Relaxed surfaces of AlP (F-43m)

Miller indices refer to the conventional cell with roughly a = 5.5 Å. A slab's termination, or an adsorbate's site, needn't be the most stable one. Unless it was free, the lattice is the bulk crystal's, which may come from another functional.

A (110) slab (5 Al and 5 P atoms), relaxed in r2SCAN:
10
Lattice="3.8746 0 0 0 5.4795 0 0 0 21.6691" pbc="T T F"
P 1.937 1.402 6.8
Al 0 0.289 7.394
Al 1.937 2.619 8.826
P 0 3.993 8.9
P 1.937 1.299 10.835
Al 0 5.383 10.835
Al 1.937 2.619 12.843
P 0 3.993 12.769
Al 0 0.289 14.275
P 1.937 1.402 14.869

A (110) slab with H added as an adsorbate (10 Al, 1 H and 10 P atoms), relaxed in r2SCAN with the first 12 atoms held:
21
Lattice="3.8746 5.4795 0 -3.8746 5.4795 0 0 0 21.6691" pbc="T T F"
P -1.937 6.882 5.55
P 1.937 6.882 5.55
Al 0 0.289 6.144
Al 0 5.768 6.144
Al -1.937 8.098 7.576
Al 1.937 8.098 7.576
P 0 3.993 7.65
P 0 9.472 7.65
Al 0 5.383 9.585
P -1.937 6.778 9.585
P 1.937 6.778 9.585
Al 0 10.863 9.585
P -0.016 3.992 11.512
Al -1.94 8.14 11.488
P 0.011 9.47 11.513
Al 1.935 8.043 11.615
Al -0.18 0.365 12.867
Al 0.165 5.842 12.873
P -1.945 6.686 13.423
P 1.931 6.964 13.762
H -1.955 7.585 14.51

A (110) slab with H added as an adsorbate (10 Al, 1 H and 10 P atoms, net moment 1 μB), relaxed in r2SCAN with the first 12 atoms held:
21
Lattice="3.8746 5.4795 0 -3.8746 5.4795 0 0 0 21.6691" pbc="T T F"
P -1.937 6.882 5.55
P 1.937 6.882 5.55
Al 0 0.289 6.144
Al 0 5.768 6.144
Al -1.937 8.098 7.576
Al 1.937 8.098 7.576
P 0 3.993 7.65
P 0 9.472 7.65
Al 0 5.383 9.585
P -1.937 6.778 9.585
P 1.937 6.778 9.585
Al 0 10.863 9.585
P -0.006 3.987 11.521
Al -1.908 8.171 11.504
P 0.023 9.523 11.529
Al 1.914 8.076 11.615
Al 0.139 5.736 13.056
P -1.994 6.61 13.281
Al 3.693 5.35 13.544
P 1.95 6.933 13.669
H -0.113 9.867 14.799
